Relaxed structures from a DFT study of these cases:
- Ge on In's site with added H near the interface of amorphous Al2O3 on bixbyite In2O3(001)
- Ge on In's site near the interface of amorphous Al2O3 on bixbyite In2O3(001)

They can include metastable forms and reference structures, such as a clean host or a free molecule. Learned potentials proposed many of the starting structures, and made any amorphous part.

A periodic cell (Al44GeIn47O138, net moment 1 μB), relaxed in r2SCAN:
230
Lattice="10.1571 0 0 0 10.1571 0 0 0 26.5713" pbc="T T T"
O 6.488 4.034 0.123
O 1.965 4.521 0.268
O 3.885 9.483 0.342
In 2.682 7.779 0.952
In 7.879 2.701 1.122
In 0.09 4.966 1.09
In 7.609 7.762 1.142
In 0.218 9.841 1.067
In 2.713 2.794 1.24
In 5.295 0.581 1.252
In 5.358 5.441 1.265
O 9.32 1.25 2.099
O 1.204 6.446 2.144
O 6.317 9.104 2.135
O 4.207 4.042 2.24
O 4.014 6.801 2.332
O 1.725 9.179 2.411
O 3.668 1.347 2.55
O 8.744 4.141 2.49
O 6.804 6.346 2.53
O 9.081 8.664 2.469
O 6.51 1.75 2.629
O 1.376 3.642 2.683
In 7.833 0.129 3.331
In 2.664 5.253 3.323
In 9.984 2.68 3.691
In 0.485 7.77 3.657
In 5.528 7.767 3.674
In 4.923 2.686 3.775
In 2.666 0.167 3.996
In 7.798 5.23 4.073
O 6.447 3.686 4.848
O 9.116 6.814 4.826
O 4.011 8.737 4.755
O 8.75 1.274 4.886
O 1.355 1.719 4.852
O 3.66 4.148 4.93
O 1.735 6.357 4.891
O 6.802 9.197 4.863
O 1.254 9.119 5.214
O 4.102 1.348 5.291
O 9.22 4.034 5.28
O 6.329 6.445 5.252
In 0.159 0.502 6.237
In 2.693 2.716 6.249
In 7.777 2.694 6.241
In 0.169 5.588 6.235
In 2.687 7.788 6.212
In 7.768 7.785 6.222
In 5.238 9.974 6.209
In 5.223 4.911 6.262
O 6.34 1.361 7.206
O 4.105 6.452 7.213
O 9.198 9.126 7.204
O 1.268 4.056 7.28
O 3.657 9.213 7.547
O 1.712 1.297 7.603
O 6.809 4.123 7.587
O 8.752 6.365 7.608
O 6.428 8.751 7.635
O 9.103 1.744 7.687
O 4.008 3.685 7.728
O 1.353 6.833 7.652
In 7.761 0.151 8.426
In 2.664 5.274 8.463
In 0.484 2.71 8.788
In 5.575 2.699 8.788
In 4.895 7.794 8.752
In 9.973 7.771 8.774
In 2.691 0.168 9.098
In 7.791 5.231 9.118
O 4.006 1.747 9.946
O 6.462 6.814 9.858
O 1.333 8.768 9.899
O 6.812 1.274 9.971
O 9.208 3.707 10.007
O 3.666 6.375 9.968
O 8.728 9.142 9.961
O 1.536 4.335 10.142
O 6.401 4.051 10.333
O 4.098 9.147 10.318
O 1.242 1.378 10.363
O 9.311 6.286 10.432
In 5.193 0.531 11.335
In 7.803 2.713 11.3
Ge 0.106 4.892 11.284
In 5.246 5.588 11.281
In 2.683 7.801 11.269
In 7.733 7.771 11.321
In 0.119 9.986 11.321
In 2.652 2.677 11.35
O 4.112 4.019 12.15
O 1.089 6.271 12.25
O 6.271 9.125 12.252
O 9.173 1.392 12.403
O 8.914 4.307 12.508
O 6.772 6.353 12.62
O 6.426 1.834 12.654
O 1.27 3.664 12.656
O 3.976 6.854 12.688
O 9.092 8.768 12.668
O 1.671 9.097 12.671
O 3.594 1.288 12.851
In 2.679 5.243 13.331
In 7.657 0.124 13.452
In 0.391 7.67 13.798
In 4.896 2.726 13.863
In 10.014 2.725 13.915
In 5.481 7.737 13.94
In 7.87 5.321 14.132
In 2.546 0.025 14.282
O 3.747 4.226 14.777
O 8.891 6.983 14.879
O 6.951 8.956 14.9
O 4.138 9.019 15.018
O 1.059 1.397 15.071
O 6.713 3.574 15.065
O 8.671 1.123 15.209
O 5.785 1.236 15.205
O 6.074 6.136 15.247
O 2.053 6.289 15.184
O 9.324 4.164 15.291
O 1.081 8.889 15.439
Al 7.238 1.998 15.78
Al 7.984 8.077 15.96
Al 4.767 0.123 16.095
Al 10.123 0.166 16.093
O 3.333 1.152 16.265
Al 6.032 4.739 16.258
Al 3.025 4.918 16.251
O 1.568 3.86 16.392
Al 1.644 7.312 16.637
Al 1.908 2.081 16.721
Al 0.026 4.771 16.702
O 9.122 9.062 16.933
O 4.616 4.083 17.087
O 0.093 6.499 17.187
O 7.467 4.867 17.384
O 7.054 7.588 17.36
O 0.622 1.073 17.526
O 7.283 2.059 17.545
O 2.836 6.125 17.584
O 5.571 9.883 17.584
O 1.454 8.497 18.013
O 9.752 3.924 18.295
O 2.442 2.78 18.446
Al 7.991 3.456 18.414
Al 7.593 6.309 18.405
Al 9.86 8.132 18.367
Al 4.166 3.196 18.54
Al 5.848 8.283 18.579
Al 6.503 0.805 18.712
O 4.131 7.976 18.957
Al 0.754 0.702 19.268
Al 1.086 3.589 19.334
Al 2.597 8.713 19.338
O 5.005 1.81 19.366
Al 3.327 6.207 19.366
O 6.212 6.592 19.402
O 8.903 6.946 19.451
O 4.277 4.565 19.635
O 6.811 9.401 19.602
O 9.738 9.533 19.609
O 2.458 0.267 19.75
O 6.926 3.913 19.713
O 7.715 1.448 20.02
O 0.301 2.194 20.158
O 1.867 4.894 20.213
O 2.099 7.326 20.287
Al 5.94 5.321 20.597
Al 8.233 9.833 20.659
Al 3.936 1.014 20.766
Al 6.493 2.57 20.909
O 4.287 6.26 21.207
Al 8.57 6.783 21.258
Al 3.698 4.245 21.407
O 3.104 2.482 21.496
Al 9.272 2.272 21.56
Al 1.663 6.169 21.629
O 5.543 1.226 21.725
O 7.31 5.676 21.733
O 5.45 3.945 21.778
O 7.902 8.372 21.797
O 3.744 9.5 21.763
O 9.174 0.542 22.01
O 10.056 6.117 22
O 7.764 2.952 22.094
Al 3.995 7.72 22.189
O 0.155 3.393 22.495
O 2.49 4.682 22.659
Al 1.835 2.865 22.808
O 1.5 0.98 22.935
O 2.402 7.358 22.853
Al 6.948 4.239 23.084
Al 2.943 0.002 23.196
Al 6.951 8.299 23.345
Al 0.011 0.087 23.397
Al 9.967 4.956 23.403
Al 5.741 1.193 23.473
O 5.227 7.744 23.482
O 0.117 8.582 23.95
O 6.912 10.029 23.977
O 4.117 0.932 24.114
O 6.175 2.738 24.158
O 8.441 4.673 24.167
O 6.133 5.397 24.165
O 7.959 7.38 24.435
Al 1.765 7.713 24.537
O 1.664 3.167 24.589
O 0.866 5.881 24.556
O 2.509 9.359 24.652
O 9.501 1.071 24.775
Al 4.84 6.361 24.889
Al 2.336 4.883 25.159
O 4.116 4.588 25.289
Al 7.498 5.799 25.264
Al 7.936 0.365 25.375
O 3.143 6.814 25.441
Al 9.458 7.781 25.394
Al 0.48 2.266 25.572
Al 5.28 3.278 25.573
Al 3.241 0.484 25.747
O 6.029 6.738 26.287
O 0.89 8.08 26.319
O 8.622 9.159 26.305
O 4.233 2.018 26.43
O 1.606 1.183 26.52
O 6.953 1.185 26.517
O 8.801 6.347 26.542
O 9.599 3.235 26.561

A periodic cell (Al44GeIn47O138, charge +1), relaxed in r2SCAN:
230
Lattice="10.1571 0 0 0 10.1571 0 0 0 26.5713" pbc="T T T"
O 9.6 3.235 -0.003
O 6.481 4.028 0.138
O 1.966 4.533 0.279
O 3.879 9.489 0.351
In 2.681 7.783 0.945
In 7.877 2.703 1.12
In 0.083 4.975 1.08
In 7.6 7.766 1.136
In 0.215 9.843 1.062
In 5.294 0.586 1.25
In 2.708 2.797 1.234
In 5.348 5.442 1.257
O 9.319 1.25 2.109
O 6.312 9.108 2.141
O 4.201 4.048 2.248
O 1.196 6.446 2.151
O 4.007 6.804 2.338
O 1.719 9.181 2.419
O 8.744 4.142 2.497
O 6.796 6.348 2.534
O 9.073 8.665 2.475
O 3.665 1.351 2.557
O 6.507 1.752 2.639
O 1.378 3.637 2.692
In 7.83 0.13 3.326
In 2.657 5.254 3.315
In 9.98 2.682 3.686
In 0.481 7.773 3.651
In 5.524 7.768 3.667
In 4.918 2.689 3.772
In 2.661 0.169 3.993
In 7.793 5.232 4.068
O 9.114 6.816 4.832
O 4.011 8.738 4.76
O 8.745 1.275 4.891
O 1.348 1.72 4.86
O 6.441 3.689 4.853
O 3.655 4.151 4.937
O 1.733 6.358 4.894
O 6.8 9.198 4.867
O 1.252 9.12 5.22
O 4.098 1.349 5.298
O 9.213 4.037 5.286
O 6.327 6.447 5.257
In 0.153 0.504 6.234
In 2.689 2.718 6.244
In 7.774 2.694 6.237
In 0.166 5.591 6.229
In 2.684 7.788 6.207
In 7.764 7.787 6.219
In 5.235 9.974 6.204
In 5.22 4.911 6.258
O 6.338 1.361 7.205
O 4.101 6.451 7.213
O 9.193 9.128 7.204
O 1.265 4.058 7.277
O 3.653 9.211 7.548
O 1.71 1.3 7.607
O 6.808 4.123 7.59
O 8.746 6.367 7.61
O 6.423 8.752 7.637
O 9.1 1.744 7.69
O 4.006 3.687 7.73
O 1.347 6.834 7.65
In 7.757 0.151 8.423
In 2.658 5.276 8.456
In 4.89 7.795 8.75
In 0.483 2.71 8.786
In 5.574 2.699 8.784
In 9.967 7.768 8.772
In 2.687 0.165 9.096
In 7.788 5.231 9.12
O 4.002 1.745 9.938
O 6.457 6.815 9.855
O 1.328 8.766 9.893
O 6.808 1.275 9.963
O 9.207 3.699 10.006
O 3.659 6.377 9.96
O 8.724 9.138 9.956
O 1.533 4.329 10.124
O 6.396 4.053 10.328
O 4.092 9.149 10.314
O 1.239 1.372 10.362
O 9.31 6.275 10.425
In 5.187 0.533 11.334
In 2.648 2.674 11.346
In 7.796 2.714 11.299
Ge 0.106 4.878 11.287
In 5.239 5.589 11.279
In 2.678 7.8 11.266
In 7.73 7.769 11.323
In 0.116 9.98 11.324
O 4.098 4.021 12.136
O 1.086 6.267 12.233
O 6.271 9.129 12.24
O 9.164 1.388 12.39
O 8.899 4.308 12.498
O 6.415 1.837 12.642
O 1.242 3.668 12.623
O 6.766 6.351 12.61
O 3.971 6.851 12.676
O 9.092 8.763 12.661
O 1.67 9.093 12.662
O 3.585 1.288 12.836
In 2.669 5.244 13.326
In 7.648 0.124 13.453
In 0.394 7.663 13.803
In 4.887 2.72 13.869
In 10.003 2.721 13.914
In 5.475 7.731 13.942
In 7.859 5.317 14.131
In 2.539 0.024 14.284
O 3.723 4.212 14.762
O 8.883 6.982 14.861
O 6.95 8.945 14.89
O 4.137 9.019 15
O 1.051 1.398 15.053
O 6.7 3.57 15.056
O 8.664 1.126 15.193
O 5.786 1.224 15.185
O 6.061 6.123 15.232
O 2.038 6.296 15.162
O 9.313 4.162 15.277
O 1.074 8.895 15.427
Al 7.23 1.998 15.777
Al 7.985 8.073 15.957
Al 4.765 0.119 16.086
Al 10.119 0.165 16.088
O 3.327 1.151 16.233
Al 3.018 4.906 16.247
Al 6.032 4.737 16.262
O 1.556 3.857 16.372
Al 1.636 7.3 16.639
Al 1.905 2.083 16.715
Al 0.012 4.763 16.698
O 9.118 9.062 16.924
O 4.607 4.078 17.073
O 0.08 6.493 17.17
O 7.051 7.578 17.35
O 7.468 4.861 17.378
O 0.622 1.071 17.515
O 7.273 2.059 17.536
O 2.825 6.118 17.571
O 5.567 9.88 17.574
O 1.447 8.491 18.005
O 9.748 3.917 18.288
O 2.439 2.785 18.431
Al 7.988 3.447 18.419
Al 7.594 6.305 18.403
Al 9.852 8.139 18.367
Al 4.163 3.199 18.539
Al 5.846 8.279 18.575
Al 6.494 0.805 18.708
O 4.126 7.97 18.94
Al 0.752 0.706 19.264
Al 1.084 3.591 19.331
Al 2.594 8.713 19.329
O 4.997 1.809 19.357
Al 3.321 6.206 19.361
O 6.213 6.594 19.398
O 8.903 6.948 19.446
O 4.275 4.569 19.629
O 6.808 9.401 19.594
O 9.732 9.54 19.601
O 2.455 0.267 19.741
O 6.921 3.919 19.71
O 7.709 1.455 20.009
O 0.3 2.198 20.155
O 1.866 4.898 20.207
O 2.098 7.329 20.282
Al 5.938 5.328 20.598
Al 8.228 9.839 20.654
Al 3.934 1.016 20.763
Al 6.494 2.575 20.908
O 4.287 6.264 21.204
Al 8.57 6.787 21.257
Al 3.698 4.248 21.406
O 3.102 2.485 21.493
Al 9.277 2.278 21.564
Al 1.663 6.173 21.626
O 5.543 1.231 21.721
O 7.309 5.682 21.736
O 5.45 3.95 21.777
O 7.901 8.377 21.795
O 3.743 9.505 21.763
O 9.172 0.547 22.006
O 10.056 6.123 22
O 7.766 2.957 22.092
Al 3.996 7.723 22.186
O 0.158 3.397 22.5
O 2.491 4.686 22.66
Al 1.838 2.87 22.811
O 1.499 0.985 22.941
O 2.404 7.361 22.852
Al 6.949 4.245 23.082
Al 2.942 0.006 23.197
Al 6.95 8.303 23.341
Al 0.008 0.091 23.394
Al 9.97 4.963 23.402
Al 5.739 1.198 23.47
O 5.226 7.744 23.484
O 0.119 8.588 23.954
O 6.909 10.033 23.978
O 4.116 0.937 24.116
O 6.176 2.74 24.161
O 8.444 4.679 24.168
O 6.133 5.397 24.172
O 7.958 7.388 24.438
Al 1.766 7.717 24.531
O 1.665 3.173 24.597
O 0.865 5.889 24.563
O 2.51 9.361 24.655
O 9.498 1.072 24.777
Al 4.84 6.372 24.887
Al 2.334 4.888 25.164
O 4.116 4.598 25.305
Al 7.503 5.807 25.257
Al 7.932 0.367 25.374
O 3.143 6.824 25.448
Al 9.46 7.787 25.394
Al 0.477 2.268 25.57
Al 5.279 3.283 25.572
Al 3.24 0.486 25.746
O 6.03 6.745 26.293
O 0.887 8.089 26.331
O 8.62 9.162 26.311
O 4.231 2.021 26.436
O 1.601 1.186 26.527
O 6.955 1.181 26.528
O 8.8 6.351 26.546

A periodic cell (Al44GeIn47O138, charge +1), relaxed in HSE06:
230
Lattice="10.1571 0 0 0 10.1571 0 0 0 26.5713" pbc="T T T"
O 9.589 3.231 0.013
O 6.438 3.99 0.192
O 1.952 4.505 0.281
O 3.872 9.501 0.372
In 2.686 7.792 0.958
In 7.873 2.695 1.134
In 0.085 4.962 1.094
In 0.216 9.848 1.084
In 7.613 7.766 1.152
In 5.296 0.584 1.259
In 2.716 2.795 1.252
In 5.359 5.441 1.281
O 9.317 1.247 2.128
O 6.319 9.103 2.148
O 1.193 6.435 2.163
O 4.194 4.057 2.269
O 4.009 6.803 2.342
O 1.715 9.179 2.434
O 8.745 4.137 2.509
O 6.801 6.352 2.546
O 9.076 8.669 2.493
O 3.669 1.353 2.573
O 6.501 1.738 2.652
O 1.381 3.632 2.705
In 7.829 0.132 3.338
In 2.654 5.251 3.326
In 9.984 2.68 3.697
In 0.484 7.768 3.659
In 5.529 7.772 3.675
In 4.917 2.69 3.781
In 2.665 0.169 4.004
In 7.797 5.231 4.079
O 9.118 6.811 4.843
O 4.018 8.739 4.768
O 8.751 1.279 4.898
O 1.352 1.716 4.872
O 6.443 3.69 4.86
O 1.735 6.359 4.901
O 6.801 9.197 4.875
O 3.659 4.147 4.951
O 1.26 9.12 5.225
O 4.101 1.349 5.306
O 9.215 4.039 5.295
O 6.332 6.446 5.262
In 0.158 0.504 6.237
In 7.777 2.696 6.243
In 0.169 5.59 6.237
In 2.689 7.788 6.211
In 7.767 7.787 6.224
In 5.239 9.976 6.21
In 2.694 2.716 6.255
In 5.223 4.912 6.263
O 6.344 1.362 7.209
O 4.102 6.451 7.218
O 9.194 9.131 7.204
O 1.271 4.06 7.289
O 1.712 1.303 7.615
O 6.809 4.123 7.593
O 8.752 6.372 7.617
O 6.425 8.756 7.638
O 3.659 9.209 7.552
O 9.107 1.741 7.689
O 4.01 3.691 7.738
O 1.349 6.832 7.651
In 7.761 0.154 8.421
In 2.661 5.279 8.461
In 4.894 7.796 8.749
In 0.483 2.71 8.789
In 5.579 2.703 8.786
In 9.973 7.773 8.77
In 2.694 0.168 9.098
In 7.792 5.233 9.121
O 4.008 1.744 9.943
O 6.459 6.814 9.855
O 1.335 8.769 9.894
O 8.733 9.138 9.948
O 6.813 1.283 9.957
O 9.207 3.701 10
O 3.663 6.383 9.959
O 1.526 4.335 10.133
O 6.403 4.057 10.326
O 4.097 9.153 10.311
O 1.247 1.377 10.362
O 9.317 6.276 10.422
In 5.197 0.537 11.33
In 7.802 2.717 11.295
Ge 0.109 4.888 11.284
In 5.243 5.589 11.278
In 2.692 7.809 11.266
In 7.729 7.777 11.316
In 0.122 9.983 11.316
In 2.654 2.674 11.354
O 4.099 4.028 12.133
O 1.089 6.262 12.247
O 6.285 9.14 12.23
O 9.167 1.391 12.387
O 8.914 4.312 12.486
O 6.421 1.839 12.635
O 1.257 3.664 12.631
O 6.771 6.354 12.601
O 9.098 8.771 12.642
O 3.977 6.851 12.673
O 1.674 9.095 12.656
O 3.595 1.291 12.836
In 2.679 5.242 13.331
In 7.657 0.125 13.449
In 0.388 7.677 13.786
In 4.893 2.713 13.867
In 10.02 2.715 13.906
In 5.488 7.726 13.937
In 7.871 5.316 14.123
In 2.548 0.017 14.281
O 3.741 4.209 14.759
O 8.892 6.979 14.839
O 6.966 8.934 14.872
O 1.051 1.382 15.044
O 4.159 9.029 14.976
O 6.709 3.568 15.055
O 8.665 1.119 15.189
O 5.793 1.23 15.188
O 6.087 6.119 15.222
O 2.062 6.274 15.175
O 9.322 4.151 15.26
O 1.081 8.882 15.411
Al 7.239 1.996 15.779
Al 7.991 8.059 15.946
Al 4.774 0.118 16.079
Al 10.131 0.152 16.08
O 3.328 1.138 16.215
Al 3.019 4.896 16.245
Al 6.035 4.733 16.254
O 1.561 3.838 16.365
Al 1.63 7.267 16.645
Al 1.913 2.069 16.71
Al 0.016 4.744 16.686
O 9.128 9.049 16.909
O 4.612 4.079 17.075
O 0.072 6.472 17.155
O 7.057 7.579 17.347
O 7.465 4.861 17.38
O 0.637 1.053 17.509
O 7.278 2.056 17.541
O 2.819 6.098 17.579
O 5.567 9.883 17.574
O 1.444 8.466 18.005
O 9.749 3.906 18.278
O 2.445 2.777 18.425
Al 7.986 3.45 18.416
Al 7.597 6.306 18.401
Al 9.848 8.142 18.362
Al 4.167 3.2 18.541
Al 5.85 8.279 18.574
Al 6.492 0.807 18.714
O 4.128 7.961 18.932
Al 0.758 0.702 19.261
Al 1.089 3.587 19.322
Al 2.597 8.701 19.324
O 4.995 1.808 19.361
Al 3.317 6.196 19.365
O 6.221 6.595 19.398
O 8.906 6.95 19.442
O 4.281 4.567 19.631
O 6.811 9.404 19.59
O 9.732 9.543 19.592
O 2.457 0.253 19.741
O 6.929 3.915 19.715
O 7.706 1.451 20.022
O 0.3 2.195 20.145
O 1.87 4.898 20.191
O 2.112 7.327 20.291
Al 5.942 5.328 20.599
Al 8.233 9.839 20.652
Al 3.932 1.016 20.771
Al 6.493 2.577 20.916
O 4.287 6.259 21.204
Al 8.572 6.787 21.255
Al 3.7 4.246 21.402
O 3.1 2.484 21.494
Al 9.273 2.274 21.557
Al 1.673 6.167 21.627
O 5.536 1.239 21.73
O 7.313 5.682 21.734
O 5.453 3.953 21.779
O 7.902 8.378 21.794
O 3.744 9.507 21.775
O 9.186 0.543 22.005
O 10.063 6.124 21.995
O 7.765 2.953 22.101
Al 3.995 7.72 22.189
O 0.153 3.397 22.488
O 2.482 4.681 22.642
Al 1.831 2.872 22.806
O 2.41 7.355 22.86
O 1.505 0.988 22.955
Al 6.957 4.25 23.087
Al 2.95 0.01 23.209
Al 6.949 8.316 23.341
Al 0.014 0.098 23.404
Al 9.987 4.965 23.398
Al 5.738 1.209 23.478
O 5.233 7.739 23.481
O 0.132 8.598 23.971
O 6.909 10.043 23.984
O 4.119 0.941 24.13
O 6.175 2.747 24.175
O 8.456 4.705 24.162
O 6.146 5.399 24.187
O 7.965 7.423 24.446
Al 1.777 7.715 24.54
O 1.644 3.184 24.59
O 0.881 5.89 24.562
O 2.522 9.361 24.663
O 9.497 1.076 24.784
Al 4.844 6.361 24.901
Al 2.329 4.883 25.176
Al 7.52 5.846 25.242
O 4.109 4.597 25.291
Al 7.934 0.368 25.383
Al 9.471 7.81 25.41
O 3.151 6.825 25.471
Al 0.474 2.275 25.581
Al 5.27 3.283 25.585
Al 3.237 0.489 25.758
O 6.04 6.728 26.305
O 0.896 8.099 26.348
O 8.63 9.173 26.331
O 4.221 2.02 26.449
O 1.596 1.193 26.538
O 6.959 1.17 26.544
O 8.805 6.366 26.548

A periodic cell (Al44GeIn47O138, net moment 1 μB), relaxed in HSE06:
230
Lattice="10.1571 0 0 0 10.1571 0 0 0 26.5713" pbc="T T T"
O 9.58 3.231 0.002
O 6.435 3.994 0.178
O 1.943 4.497 0.266
O 3.866 9.495 0.362
In 2.674 7.79 0.96
In 7.864 2.694 1.131
In 0.082 4.954 1.1
In 0.207 9.848 1.084
In 7.611 7.764 1.153
In 5.286 0.581 1.256
In 2.709 2.796 1.252
In 5.355 5.441 1.282
O 9.308 1.25 2.114
O 6.311 9.102 2.135
O 1.188 6.438 2.153
O 4.185 4.056 2.259
O 4.002 6.802 2.332
O 1.708 9.181 2.421
O 8.733 4.139 2.498
O 6.795 6.353 2.535
O 9.07 8.672 2.481
O 3.658 1.352 2.561
O 6.49 1.74 2.638
O 1.365 3.639 2.69
In 7.82 0.135 3.336
In 2.645 5.254 3.33
In 9.972 2.686 3.698
In 0.474 7.769 3.66
In 5.515 7.777 3.673
In 4.907 2.69 3.78
In 2.653 0.174 4.003
In 7.786 5.235 4.076
O 6.431 3.696 4.843
O 9.103 6.816 4.827
O 4 8.745 4.758
O 8.738 1.287 4.886
O 1.343 1.726 4.862
O 3.642 4.149 4.943
O 1.72 6.363 4.897
O 6.784 9.206 4.862
O 6.314 6.452 5.246
O 1.245 9.127 5.214
O 4.087 1.355 5.296
O 9.205 4.044 5.287
In 0.147 0.515 6.234
In 7.758 2.703 6.238
In 0.154 5.596 6.241
In 2.674 7.796 6.212
In 7.75 7.797 6.212
In 5.223 9.984 6.21
In 2.679 2.721 6.263
In 5.2 4.922 6.255
O 6.323 1.374 7.206
O 4.086 6.46 7.216
O 9.177 9.145 7.188
O 1.255 4.071 7.312
O 3.643 9.222 7.548
O 1.694 1.308 7.612
O 6.774 4.134 7.569
O 8.737 6.391 7.598
O 6.412 8.763 7.629
O 9.089 1.751 7.679
O 3.987 3.698 7.739
O 1.337 6.841 7.652
In 7.743 0.168 8.415
In 2.648 5.286 8.472
In 4.878 7.806 8.746
In 9.965 7.814 8.747
In 0.456 2.716 8.796
In 5.556 2.712 8.792
In 2.686 0.183 9.102
In 7.744 5.259 9.079
O 9.158 3.769 9.938
O 6.44 6.829 9.855
O 1.33 8.782 9.901
O 8.722 9.169 9.944
O 6.805 1.296 9.959
O 3.994 1.752 9.961
O 3.652 6.377 9.968
O 1.48 4.353 10.213
O 6.398 4.066 10.319
O 4.096 9.157 10.312
O 1.233 1.401 10.365
O 9.284 6.357 10.39
Ge 0.048 5.001 11.203
In 5.201 0.542 11.334
In 7.818 2.73 11.276
In 5.244 5.589 11.283
In 2.694 7.811 11.27
In 7.712 7.805 11.305
In 0.117 9.997 11.312
In 2.651 2.661 11.4
O 4.136 4.014 12.148
O 6.28 9.142 12.246
O 1.076 6.248 12.254
O 9.18 1.414 12.394
O 9.014 4.328 12.458
O 6.453 1.848 12.637
O 6.799 6.343 12.598
O 9.095 8.785 12.643
O 3.981 6.849 12.684
O 1.676 9.099 12.665
O 3.646 1.258 12.858
O 1.459 3.544 12.866
In 2.696 5.22 13.353
In 7.665 0.14 13.452
In 0.389 7.682 13.772
In 4.918 2.726 13.855
In 10.072 2.698 13.923
In 5.502 7.724 13.935
In 7.91 5.314 14.113
In 2.571 0.005 14.283
O 3.884 4.298 14.794
O 8.914 6.978 14.849
O 6.976 8.943 14.877
O 4.174 9.021 15
O 1.073 1.336 15.083
O 6.744 3.569 15.05
O 8.687 1.111 15.205
O 5.813 1.238 15.196
O 6.154 6.149 15.236
O 2.076 6.248 15.195
O 9.348 4.146 15.261
O 1.104 8.845 15.429
Al 7.264 1.999 15.781
Al 7.989 8.048 15.943
Al 4.797 0.122 16.082
Al 10.149 0.131 16.093
O 3.359 1.142 16.247
Al 6.024 4.731 16.219
Al 3.049 4.902 16.255
O 1.601 3.823 16.366
Al 1.64 7.275 16.634
Al 1.928 2.048 16.722
Al 0.053 4.742 16.677
O 9.137 9.031 16.913
O 4.637 4.074 17.104
O 0.094 6.464 17.168
O 7.457 4.861 17.373
O 7.063 7.59 17.36
O 0.646 1.04 17.527
O 7.298 2.05 17.548
O 2.839 6.101 17.591
O 5.582 9.883 17.582
O 1.451 8.461 18.014
O 9.762 3.902 18.268
O 2.453 2.765 18.442
Al 7.991 3.463 18.398
Al 7.59 6.3 18.395
Al 9.857 8.12 18.359
Al 4.174 3.19 18.548
Al 5.856 8.281 18.578
Al 6.509 0.804 18.717
O 4.138 7.966 18.949
Al 0.759 0.688 19.27
Al 1.091 3.576 19.322
Al 2.601 8.695 19.329
O 5.01 1.804 19.374
Al 3.329 6.193 19.369
O 6.218 6.586 19.401
O 8.903 6.934 19.441
O 4.283 4.557 19.642
O 6.814 9.399 19.6
O 9.737 9.523 19.6
O 6.94 3.904 19.715
O 2.46 0.246 19.752
O 7.716 1.437 20.038
O 0.3 2.185 20.147
O 1.867 4.888 20.195
O 2.118 7.318 20.295
Al 5.944 5.314 20.596
Al 8.238 9.825 20.656
Al 3.935 1.008 20.774
Al 6.492 2.565 20.914
O 4.289 6.25 21.209
Al 8.569 6.776 21.25
Al 3.7 4.238 21.405
Al 9.261 2.261 21.548
O 3.101 2.476 21.497
Al 1.67 6.157 21.626
O 5.535 1.229 21.735
O 7.313 5.67 21.732
O 5.453 3.942 21.779
O 7.902 8.366 21.794
O 3.744 9.499 21.777
O 9.186 0.532 22.007
O 10.06 6.114 21.991
O 7.759 2.941 22.105
Al 3.99 7.712 22.188
O 0.145 3.388 22.479
O 2.479 4.673 22.642
Al 1.823 2.864 22.799
O 1.503 0.98 22.949
O 2.405 7.348 22.858
Al 6.951 4.24 23.087
Al 2.947 0.003 23.207
Al 6.945 8.308 23.339
Al 0.013 0.092 23.405
Al 9.978 4.954 23.394
Al 5.735 1.201 23.48
O 5.229 7.735 23.477
O 0.124 8.589 23.963
O 6.907 10.035 23.98
O 4.116 0.932 24.128
O 6.168 2.741 24.173
O 8.448 4.696 24.16
O 6.14 5.394 24.177
O 7.959 7.412 24.441
Al 1.77 7.709 24.541
O 1.636 3.176 24.58
O 0.874 5.881 24.552
O 2.513 9.356 24.659
O 9.494 1.072 24.779
Al 4.837 6.351 24.897
Al 2.323 4.878 25.165
Al 7.509 5.837 25.244
O 4.102 4.587 25.275
Al 7.931 0.364 25.38
Al 9.463 7.801 25.406
O 3.144 6.815 25.46
Al 0.468 2.273 25.579
Al 5.263 3.278 25.582
Al 3.228 0.487 25.756
O 6.03 6.72 26.294
O 0.891 8.088 26.333
O 8.625 9.168 26.322
O 4.213 2.017 26.441
O 1.591 1.189 26.528
O 6.949 1.171 26.531
O 8.798 6.362 26.542
